Relaxed structures from a DFT study of a Ga dangling bond (backed by two As and one O) near the interface of Al2O3 on cation-terminated In0.5Ga0.5As(001)

They can include metastable forms and reference structures, such as a clean host or a free molecule. Learned potentials proposed many of the starting structures, and made any amorphous part.

A periodic cell (Al58As48Ga28HIn28O98, charge +1), relaxed in r2SCAN:
261
Lattice="11.849 0 0 0 11.7451 0 0.4268 0.5867 31.418" pbc="T T T"
In 0.444 0.107 0.036
Ga 9.13 3.132 0.109
O 7.876 10.581 0.13
In 11.419 6.609 0.271
In 6.149 0.049 0.465
Ga 2.396 3.528 0.642
Ga 8.974 9.27 0.846
Ga 2.917 9.174 0.854
As 4.423 4.753 1.434
As 7.664 1.809 1.649
As 10.259 4.716 1.679
As 1.546 7.472 1.816
As 7.534 7.458 1.768
As 1.601 1.613 1.89
As 10.555 10.773 1.886
As 4.423 10.638 2.009
In 5.929 3.249 3.069
Ga 9.016 0.352 3.224
In 11.832 3.223 3.218
Ga 3.064 6.069 3.183
Ga 8.886 6.065 3.269
In 5.985 8.966 3.296
In 0.083 9.107 3.326
Ga 3.041 0.335 3.441
As 7.64 10.528 4.625
As 4.476 1.809 4.732
As 1.686 4.628 4.653
As 7.511 4.62 4.694
As 4.334 7.556 4.716
As 10.3 7.568 4.683
As 10.281 1.798 4.756
As 1.688 10.538 4.8
In 6.047 0.234 6.149
In 0.09 6.129 6.145
Ga 8.961 9.067 6.146
In 11.899 0.292 6.199
Ga 3.046 3.215 6.184
Ga 8.904 3.22 6.208
In 5.979 6.127 6.189
Ga 3.03 9.058 6.229
As 1.678 1.752 7.64
As 10.321 4.674 7.623
As 7.585 7.624 7.622
As 4.425 10.54 7.633
As 10.307 10.532 7.627
As 7.588 1.718 7.662
As 4.388 4.669 7.658
As 1.656 7.594 7.655
Ga 3.044 0.266 9.094
Ga 8.966 0.252 9.118
In 5.993 3.202 9.13
In 11.912 3.205 9.121
Ga 3.031 6.133 9.113
Ga 8.969 6.156 9.082
In 5.996 9.075 9.133
In 11.897 9.072 9.115
As 1.654 10.555 10.547
As 4.395 1.73 10.575
As 10.335 1.712 10.585
As 1.65 4.703 10.572
As 7.612 4.699 10.555
As 4.409 7.57 10.579
As 10.326 7.58 10.585
As 7.606 10.536 10.585
In 6.042 0.304 12.046
Ga 3.02 3.228 12.002
Ga 8.982 3.233 12.017
Ga 2.997 9.044 11.975
Ga 8.953 9.04 12.039
In 11.931 0.253 12.087
In 6.039 6.144 12.088
In 11.929 6.144 12.105
As 4.387 10.505 13.362
As 1.648 1.824 13.488
As 7.625 1.819 13.496
As 4.405 4.652 13.488
As 10.308 10.483 13.502
As 10.351 4.638 13.556
As 7.646 7.591 13.583
As 1.661 7.653 13.555
Ga 3.07 0.278 14.749
Ga 8.991 0.299 14.892
Ga 3.051 6.127 14.934
In 5.983 9.145 14.905
In 5.963 3.199 15.018
In 11.929 3.22 15.119
Ga 9.013 6.069 15.072
In 11.804 8.999 15.078
As 1.609 10.71 16.207
As 4.498 1.47 16.333
As 7.462 10.774 16.306
As 4.498 7.566 16.381
As 10.369 1.581 16.501
As 7.642 4.547 16.531
As 1.773 4.718 16.488
As 10.378 7.44 16.686
Ga 2.906 9.064 17.406
Ga 8.763 9.124 17.497
Ga 3.08 2.919 17.626
In 6.423 6.455 17.794
In 0.438 0.492 18.021
Ga 8.884 2.827 18.004
O 1.533 8.013 18.148
In 6.094 0.403 18.284
In 0.502 6.199 18.304
O 7.383 8.177 18.387
O 1.633 2.134 18.581
O 7.862 1.504 18.928
O 4.353 3.342 18.939
H 9.655 3.716 19.015
O 2.827 10.036 19.083
O 8.764 10.177 19.121
O 3.396 6.037 19.506
O 4.35 0.715 19.6
Al 1.371 8.995 19.586
O 5.745 10.265 19.671
O 0.758 4.639 19.762
Al 4.603 4.85 19.78
O 6.095 5.842 19.79
Al 7.238 9.311 19.757
O 11.52 9.348 19.829
O 11.685 11.773 19.954
Al 1.18 2.969 20.067
Al 10.213 10.654 20.122
Al 4.059 10.799 20.14
O 11.826 6.976 20.472
Al 4.401 2.259 20.573
Al 8.043 1.487 20.748
O 11.496 2.514 20.817
O 6.303 2.216 20.902
O 2.298 8.334 20.944
Al 3.136 6.829 20.991
O 9.606 0.505 21.116
O 2.629 2.943 21.086
Al 0.503 5.529 21.246
O 7.23 8.226 21.195
Al 11.038 8.356 21.334
O 4.785 4.041 21.371
Al 6.236 6.727 21.355
O 9.625 9.56 21.416
O 8.599 3.111 21.499
Al 11.458 0.855 21.623
O 3.225 10.632 21.797
Al 10.329 3.3 21.935
Al 6.743 3.705 21.904
O 7.377 11.942 21.929
O 2.167 5.677 21.994
O 4.589 6.944 21.986
O 4.335 1.218 22.175
O 11.001 4.921 22.226
O 1.282 0.936 22.386
Al 3.112 4.09 22.431
O 6.968 5.454 22.356
O 9.93 7.406 22.471
Al 8.529 8.569 22.493
O 0.373 9.068 22.518
Al 2.192 9.261 22.464
Al 6.016 1.109 22.609
Al 9.012 11.508 22.807
Al 2.906 12.118 22.816
O 10.895 11.463 23.037
O 11.044 2.34 23.251
O 6.555 2.718 23.362
Al 10.326 6.039 23.479
O 1.646 3.76 23.608
O 2.915 8.11 23.633
O 4.197 4.758 23.7
O 8.583 9.979 23.671
Al 1.072 2.077 23.782
Al 3.845 6.57 23.791
O 7.634 7.7 23.834
Al 11.842 10.239 23.811
O 8.866 1.18 23.961
Al 7.323 5.996 24.037
O 1.826 10.346 24.067
O 8.997 5.186 24.237
O 6.193 0.484 24.387
O 2.833 1.296 24.359
O 11.796 6.368 24.438
Al 7.36 1.797 24.606
Al 1.231 5.118 24.729
O 5.309 6.811 24.743
Al 10.352 1.688 24.889
Al 2.435 8.993 25.093
Al 8.205 8.951 25.092
O 12.129 1.469 25.232
Al 5.078 4.674 25.244
O 11.056 9.562 25.231
O 6.843 4.799 25.252
O 2.676 5.95 25.263
O 6.382 9.562 25.396
O 9.505 7.576 25.554
Al 8.578 4.149 25.703
Al 11.439 7.776 25.694
O 10.275 3.362 25.787
Al 3.728 1.479 25.873
Al 5.426 8.171 25.885
Al 6.105 11.242 25.858
O 4.666 3.039 25.987
O 7.862 2.531 26.083
O 1.279 8.321 26.214
O 3.761 8.775 26.217
O 9.793 0.508 26.28
O 1.083 4.314 26.316
O 4.608 11.834 26.562
O 8.622 9.71 26.693
Al 10.32 10.509 26.685
Al 0.776 1.058 26.833
O 4.575 5.366 26.921
Al 2.661 5.12 27.027
O 11.174 6.572 27.047
Al 9.41 6.657 27.049
O 12.138 11.181 27.046
O 2.428 1.514 27.125
Al 11.463 3.679 27.084
O 6.603 7.487 27.078
O 6.975 12.064 27.217
O 8.769 5.042 27.252
Al 8.496 1.271 27.358
Al 2.633 8.107 27.591
Al 4.901 3.674 27.748
O 11.614 2.091 27.885
O 1.955 6.464 27.993
Al 7.654 8.843 28.024
Al 5.637 6.343 28.12
O 3.147 3.832 28.246
O 10.847 9.466 28.21
Al 12.141 6.223 28.443
O 4.198 7.572 28.407
O 6.085 9.726 28.447
Al 5.438 12.122 28.36
O 4.946 2.121 28.538
O 8.895 2.662 28.542
O 6.322 4.617 28.484
O 8.889 7.462 28.465
Al 0.392 10.428 28.603
Al 3.11 1.96 28.749
Al 8.071 4.213 28.706
O 11.792 4.51 28.691
O 1.983 9.534 28.688
O 9.251 12.047 28.825
O 3.726 11.914 29.145
Al 10.546 1.455 29.201
Al 10.014 8.482 29.449
Al 5.215 8.581 29.427
O 8.456 9.497 29.519
O 6.214 7.129 29.736
O 11.455 7.195 29.676
O 11.78 11.807 29.687
Al 3.041 10.483 29.761
Al 8.082 11.153 29.78
O 6.532 12.032 29.841
O 1.831 2.198 29.998
Al 0.669 3.547 30.013
O 8.384 4.748 30.422
O 10.937 2.682 30.576
O 4.197 9.393 30.587
O 1.423 4.732 31.095
O 10.454 8.803 31.183
O 2.148 10.792 31.248
In 7.076 6.257 31.369

A periodic cell (Al58As48Ga28HIn28O98, net moment 1 μB), relaxed in r2SCAN:
261
Lattice="11.849 0 0 0 11.7451 0 0.4268 0.5867 31.418" pbc="T T T"
In 0.439 0.108 0.028
Ga 9.167 3.12 0.084
O 7.908 10.606 0.117
In 11.392 6.611 0.298
In 6.168 0.052 0.455
Ga 2.336 3.62 0.754
Ga 2.915 9.178 0.868
Ga 8.966 9.275 0.884
As 4.306 4.898 1.466
As 7.639 1.856 1.638
As 10.22 4.729 1.699
As 1.496 7.519 1.848
As 7.471 7.54 1.772
As 1.564 1.633 1.894
As 10.534 10.817 1.887
As 4.414 10.67 2.006
In 5.876 3.356 2.992
Ga 8.972 0.387 3.217
In 11.801 3.25 3.234
Ga 2.966 6.083 3.231
Ga 8.825 6.143 3.248
In 5.981 9.018 3.327
In 0.049 9.165 3.338
Ga 3.024 0.379 3.431
As 4.461 1.878 4.705
As 1.612 4.658 4.722
As 7.476 4.662 4.677
As 4.29 7.604 4.719
As 10.267 7.613 4.692
As 7.608 10.592 4.668
As 10.241 1.826 4.763
As 1.677 10.58 4.808
In 6.009 0.311 6.147
In 11.876 0.33 6.192
Ga 3.022 3.246 6.187
Ga 8.866 3.264 6.197
In 5.944 6.169 6.168
In 11.883 6.179 6.174
Ga 3.012 9.094 6.236
Ga 8.934 9.11 6.152
As 1.658 1.78 7.649
As 10.275 4.71 7.641
As 7.557 7.653 7.625
As 4.403 10.59 7.637
As 10.29 10.57 7.637
As 7.562 1.766 7.677
As 4.369 4.707 7.662
As 1.632 7.633 7.669
Ga 3.022 0.298 9.1
Ga 8.946 0.291 9.114
In 5.971 3.248 9.135
In 11.889 3.243 9.111
Ga 3.01 6.168 9.111
Ga 8.932 6.19 9.092
In 5.976 9.115 9.121
In 11.877 9.11 9.121
As 10.32 1.747 10.589
As 4.378 1.764 10.581
As 1.633 4.731 10.574
As 7.59 4.731 10.579
As 4.394 7.606 10.579
As 10.307 7.613 10.59
As 1.638 10.584 10.562
As 7.591 10.565 10.586
In 6.028 0.334 12.039
Ga 3.004 3.256 12.002
Ga 8.97 3.261 12.02
Ga 2.984 9.07 11.977
Ga 8.938 9.07 12.04
In 11.914 0.285 12.087
In 6.018 6.183 12.091
In 11.913 6.174 12.099
As 4.38 10.53 13.363
As 1.639 1.847 13.493
As 7.617 1.84 13.499
As 4.392 4.679 13.492
As 10.297 10.51 13.508
As 10.344 4.664 13.56
As 7.638 7.616 13.59
As 1.651 7.673 13.558
Ga 3.062 0.299 14.748
Ga 8.984 0.324 14.897
Ga 3.041 6.148 14.936
In 5.976 9.17 14.903
In 5.955 3.222 15.011
In 11.924 3.245 15.118
Ga 9.005 6.09 15.073
In 11.796 9.019 15.074
As 1.606 10.723 16.209
As 4.502 1.483 16.327
As 7.464 10.785 16.312
As 4.496 7.584 16.379
As 10.371 1.602 16.504
As 7.636 4.561 16.53
As 1.773 4.731 16.494
As 10.38 7.453 16.687
Ga 2.904 9.077 17.403
Ga 8.767 9.132 17.497
Ga 3.086 2.927 17.62
In 6.417 6.469 17.791
In 0.435 0.502 18.023
Ga 8.885 2.845 18.004
O 1.54 8.018 18.151
In 6.103 0.411 18.278
In 0.502 6.207 18.31
O 7.388 8.183 18.388
O 1.643 2.135 18.577
O 7.879 1.506 18.922
O 4.363 3.341 18.934
H 9.647 3.742 19.016
O 2.835 10.038 19.087
O 8.776 10.176 19.126
O 3.411 6.034 19.506
O 4.359 0.71 19.59
Al 1.385 8.997 19.591
O 5.754 10.259 19.677
O 0.774 4.637 19.762
Al 4.618 4.846 19.779
O 6.107 5.84 19.786
Al 7.248 9.312 19.762
O 11.532 9.342 19.835
O 11.701 11.767 19.956
Al 1.193 2.966 20.064
Al 10.229 10.65 20.126
Al 4.072 10.795 20.14
O 11.836 6.968 20.472
Al 4.414 2.253 20.566
Al 8.06 1.476 20.74
O 11.507 2.508 20.802
O 6.318 2.204 20.89
O 2.311 8.326 20.946
Al 3.151 6.822 20.994
O 9.623 0.496 21.113
O 2.643 2.936 21.083
Al 0.518 5.522 21.247
O 7.244 8.217 21.193
Al 11.052 8.35 21.337
O 4.801 4.029 21.366
Al 6.249 6.719 21.355
O 9.636 9.556 21.42
O 8.614 3.1 21.492
Al 11.471 0.856 21.633
O 3.243 10.617 21.799
Al 10.344 3.292 21.928
Al 6.757 3.69 21.899
O 7.391 11.92 21.907
O 2.182 5.667 21.992
O 4.604 6.934 21.987
O 4.351 1.202 22.159
O 11.018 4.911 22.225
O 6.979 5.438 22.347
O 1.303 0.922 22.376
Al 3.126 4.081 22.43
O 9.947 7.395 22.467
Al 8.542 8.555 22.494
O 0.389 9.054 22.52
Al 2.207 9.248 22.47
Al 6.033 1.087 22.593
Al 9.027 11.481 22.796
Al 2.926 12.106 22.809
O 10.911 11.442 23.035
O 11.065 2.307 23.224
O 6.568 2.693 23.348
Al 10.341 6.031 23.482
O 1.66 3.746 23.603
O 2.931 8.094 23.635
O 4.214 4.742 23.697
O 8.592 9.96 23.672
Al 1.101 2.058 23.778
Al 3.859 6.553 23.801
O 7.651 7.678 23.826
Al 11.857 10.222 23.818
O 8.88 1.163 23.936
Al 7.335 5.976 24.032
O 1.842 10.328 24.07
O 9.01 5.159 24.209
O 2.855 1.288 24.346
O 6.21 0.454 24.363
O 11.816 6.349 24.437
Al 7.374 1.77 24.591
Al 1.25 5.099 24.734
O 5.328 6.79 24.742
Al 10.373 1.652 24.869
Al 8.217 8.924 25.094
Al 2.452 8.975 25.1
O 12.15 1.427 25.211
Al 5.097 4.656 25.245
O 6.862 4.77 25.235
O 11.07 9.534 25.231
O 2.696 5.932 25.264
O 6.392 9.531 25.384
O 9.527 7.542 25.539
Al 8.607 4.117 25.671
Al 11.461 7.754 25.7
O 10.307 3.332 25.752
Al 6.113 11.212 25.836
Al 3.747 1.46 25.869
Al 5.44 8.145 25.898
O 4.689 3.017 25.974
O 7.887 2.502 26.059
O 1.297 8.299 26.215
O 3.776 8.751 26.22
O 9.809 12.21 26.242
O 1.104 4.288 26.311
O 4.616 11.802 26.534
O 8.633 9.677 26.691
Al 10.332 10.477 26.692
Al 0.794 1.026 26.821
O 4.601 5.343 26.923
Al 2.682 5.096 27.039
Al 9.432 6.636 27.047
O 12.153 11.15 27.041
O 2.445 1.49 27.111
Al 11.477 3.653 27.075
O 11.196 6.557 27.053
O 6.627 7.456 27.069
O 8.813 5.009 27.21
O 6.987 12.032 27.186
Al 8.519 1.218 27.325
Al 2.651 8.081 27.603
Al 4.933 3.644 27.742
O 11.629 2.059 27.856
O 1.964 6.439 27.997
Al 7.658 8.812 28.032
Al 5.677 6.313 28.134
O 3.177 3.803 28.237
O 10.857 9.441 28.214
O 4.215 7.542 28.408
O 6.079 9.694 28.439
Al 5.456 12.079 28.351
O 4.964 2.082 28.512
O 8.959 2.6 28.476
O 6.376 4.571 28.452
Al 12.149 6.201 28.464
O 8.905 7.443 28.456
Al 0.402 10.405 28.607
Al 3.127 1.933 28.742
Al 8.138 4.155 28.655
O 11.812 4.479 28.681
O 1.995 9.508 28.69
O 9.274 11.994 28.786
O 3.744 11.88 29.126
Al 10.55 1.435 29.173
Al 5.231 8.541 29.448
Al 10.014 8.464 29.463
O 8.454 9.475 29.518
O 6.246 7.099 29.729
O 11.462 7.184 29.69
O 11.787 11.785 29.675
Al 3.055 10.46 29.764
Al 8.108 11.136 29.779
O 6.555 12.011 29.823
O 1.839 2.169 29.973
Al 0.686 3.521 30.016
O 8.573 4.688 30.291
O 10.965 2.636 30.566
O 4.2 9.365 30.598
O 1.394 4.722 31.099
O 10.437 8.802 31.197
O 2.158 10.796 31.24
In 7.144 6.135 31.359

A periodic cell (Al58As48Ga28HIn28O98, charge -1), relaxed in r2SCAN:
261
Lattice="11.849 0 0 0 11.7451 0 0.4268 0.5867 31.418" pbc="T T T"
Ga 9.056 3.139 0.122
In 6.466 5.628 0.081
In 0.584 0.178 0.167
In 11.436 6.483 0.212
O 7.914 10.596 0.165
In 6.155 0.028 0.538
Ga 2.939 9.138 0.892
Ga 9.027 9.276 0.888
As 4.453 4.487 1.465
As 1.996 1.819 1.668
As 7.702 1.776 1.711
As 10.29 4.656 1.7
As 1.598 7.37 1.786
As 7.598 7.467 1.763
As 10.63 10.763 1.898
As 4.45 10.582 2.072
In 0.208 3.116 3.038
In 6.027 3.275 3.149
Ga 3.232 5.948 3.096
Ga 9.107 0.339 3.244
Ga 8.938 6.058 3.259
In 6.066 8.924 3.315
In 0.165 9.051 3.285
Ga 2.98 0.377 3.358
As 1.762 4.596 4.615
As 7.7 10.521 4.646
As 4.519 1.752 4.724
As 10.417 1.826 4.702
As 4.382 7.518 4.709
As 10.368 7.549 4.683
As 7.628 4.609 4.756
As 1.748 10.5 4.782
In 6.088 0.22 6.139
In 0.107 0.264 6.148
Ga 3.107 3.182 6.141
In 0.177 6.087 6.093
Ga 9.025 9.051 6.134
Ga 9.038 3.202 6.199
In 6.031 6.107 6.174
Ga 3.098 9.031 6.205
As 1.732 1.718 7.626
As 7.667 1.7 7.644
As 10.415 4.669 7.639
As 1.715 7.565 7.645
As 7.645 7.601 7.625
As 4.479 10.515 7.642
As 10.367 10.523 7.625
As 4.439 4.641 7.653
Ga 3.093 0.245 9.076
Ga 9.016 0.233 9.102
In 0.134 3.172 9.106
In 6.057 3.177 9.094
Ga 3.083 6.107 9.096
Ga 9.028 6.136 9.069
In 6.05 9.048 9.118
In 11.953 9.045 9.085
As 1.697 10.531 10.545
As 4.445 1.719 10.567
As 10.381 1.699 10.586
As 1.704 4.678 10.578
As 7.66 4.678 10.552
As 4.452 7.552 10.581
As 10.375 7.572 10.586
As 7.651 10.516 10.586
In 6.078 0.284 12.028
Ga 3.07 3.207 11.997
Ga 9.021 3.213 12.008
Ga 3.035 9.023 11.966
Ga 8.993 9.023 12.032
In 11.97 0.23 12.07
In 6.079 6.12 12.071
In 11.969 6.122 12.087
As 4.418 10.49 13.363
As 1.684 1.803 13.487
As 7.656 1.8 13.496
As 4.442 4.639 13.497
As 10.339 10.471 13.506
As 10.382 4.627 13.558
As 1.692 7.633 13.557
As 7.677 7.57 13.584
Ga 3.094 12.001 14.748
Ga 9.011 0.279 14.889
Ga 3.076 6.109 14.932
In 6.007 9.121 14.896
In 5.994 3.179 15.014
In 11.953 3.197 15.106
Ga 9.037 6.053 15.068
In 11.828 8.978 15.069
As 1.622 10.697 16.214
As 4.507 1.466 16.34
As 7.472 10.76 16.306
As 4.51 7.555 16.39
As 10.38 1.57 16.505
As 7.662 4.533 16.539
As 1.784 4.704 16.489
As 10.391 7.431 16.69
Ga 2.911 9.05 17.413
Ga 8.769 9.112 17.498
Ga 3.079 2.908 17.63
In 6.43 6.437 17.797
In 0.437 0.479 18.027
Ga 8.889 2.813 18.008
O 1.535 8.001 18.157
In 6.088 0.395 18.278
In 0.501 6.185 18.299
O 7.391 8.161 18.393
O 1.629 2.125 18.59
O 7.854 1.496 18.931
O 4.343 3.334 18.949
H 9.66 3.689 19.031
O 2.821 10.025 19.093
O 8.757 10.171 19.122
O 3.376 6.024 19.514
O 4.341 0.705 19.609
Al 1.361 8.989 19.587
O 5.735 10.251 19.671
O 0.74 4.631 19.77
Al 4.588 4.842 19.789
O 6.077 5.836 19.796
Al 7.231 9.302 19.754
O 11.51 9.344 19.835
O 11.675 11.77 19.964
Al 1.167 2.962 20.073
Al 10.203 10.652 20.128
Al 4.051 10.792 20.148
O 11.805 6.968 20.478
Al 4.389 2.249 20.582
Al 8.021 1.48 20.751
O 11.482 2.51 20.821
O 6.286 2.213 20.899
O 2.277 8.326 20.95
Al 3.112 6.82 20.996
O 9.586 0.498 21.113
O 2.615 2.936 21.092
O 7.211 8.217 21.192
Al 0.475 5.521 21.254
Al 11.02 8.349 21.339
O 4.766 4.034 21.382
Al 6.215 6.721 21.362
O 9.607 9.552 21.414
O 8.581 3.102 21.505
Al 11.442 0.855 21.638
O 3.211 10.624 21.803
Al 10.31 3.291 21.945
Al 6.721 3.692 21.915
O 7.353 11.928 21.921
O 2.142 5.67 21.998
O 4.566 6.94 21.987
O 4.318 1.202 22.185
O 10.974 4.914 22.237
O 1.269 0.929 22.395
Al 3.089 4.086 22.44
O 6.942 5.444 22.359
O 9.905 7.396 22.466
Al 8.506 8.559 22.496
O 0.353 9.057 22.527
Al 2.17 9.257 22.467
Al 5.996 1.083 22.626
Al 8.995 11.488 22.799
Al 2.888 12.104 22.837
O 10.88 11.444 23.024
O 11.025 2.313 23.246
O 6.535 2.693 23.36
Al 10.29 6.039 23.493
O 1.616 3.751 23.601
O 2.891 8.112 23.636
O 4.168 4.761 23.708
O 8.561 9.966 23.665
Al 1.054 2.065 23.795
Al 3.814 6.572 23.8
O 7.601 7.696 23.827
Al 11.822 10.233 23.819
O 8.852 1.154 23.945
Al 7.294 5.993 24.044
O 1.81 10.351 24.063
O 8.96 5.181 24.238
O 6.18 0.461 24.399
O 2.815 1.298 24.374
O 11.767 6.37 24.432
Al 7.351 1.771 24.601
Al 1.187 5.11 24.72
O 5.273 6.822 24.748
Al 10.315 1.67 24.903
Al 2.414 8.997 25.099
Al 8.173 8.951 25.097
O 12.101 1.454 25.237
O 6.802 4.8 25.248
O 2.628 5.955 25.247
O 11.037 9.57 25.241
Al 5.044 4.692 25.263
O 6.353 9.564 25.396
O 9.479 7.578 25.54
Al 8.533 4.149 25.722
Al 11.414 7.784 25.707
O 10.235 3.353 25.756
Al 3.705 1.491 25.902
Al 5.397 8.177 25.907
Al 6.089 11.241 25.904
O 7.84 2.525 26.05
O 4.617 3.064 26.007
O 1.258 8.327 26.215
O 3.732 8.783 26.222
O 9.756 0.508 26.292
O 1.05 4.293 26.298
O 4.586 11.85 26.579
O 8.592 9.723 26.682
Al 10.292 10.518 26.709
Al 0.757 1.046 26.843
O 4.522 5.393 26.919
Al 2.618 5.138 26.993
O 11.155 6.597 27.045
O 2.398 1.543 27.136
Al 11.412 3.635 27.051
Al 9.389 6.674 27.057
O 6.564 7.49 27.088
O 12.135 11.171 27.068
O 8.717 5.072 27.246
O 6.956 12.083 27.25
Al 8.47 1.313 27.405
Al 2.597 8.121 27.611
Al 4.863 3.703 27.77
O 11.554 2.049 27.868
O 1.907 6.457 27.997
Al 7.624 8.868 28.035
Al 5.599 6.369 28.165
O 10.809 9.504 28.225
O 3.098 3.886 28.265
O 8.856 7.505 28.448
O 4.162 7.597 28.415
O 6.036 9.741 28.408
Al 5.421 12.146 28.412
O 4.884 2.144 28.549
O 8.683 2.703 28.521
O 6.258 4.659 28.489
Al 12.078 6.182 28.477
O 11.607 4.484 28.596
Al 12.233 10.418 28.638
Al 8.004 4.27 28.741
O 1.973 9.531 28.711
Al 3.05 1.977 28.785
O 9.281 12.1 28.873
O 3.679 11.937 29.172
Al 10.677 1.348 29.287
Al 5.206 8.6 29.436
Al 9.978 8.502 29.47
O 8.425 9.545 29.506
O 11.381 7.228 29.633
O 6.208 7.164 29.758
Al 3.023 10.491 29.805
Al 8.103 11.2 29.831
O 11.872 11.783 29.757
O 1.72 2.293 29.936
O 6.524 12.036 29.88
Al 0.528 3.609 29.979
O 8.332 4.777 30.45
Ga 3.049 5.371 30.39
O 10.874 2.688 30.561
O 4.203 9.41 30.593
O 1.175 5.089 30.683
O 10.463 8.814 31.181
O 2.162 10.771 31.303
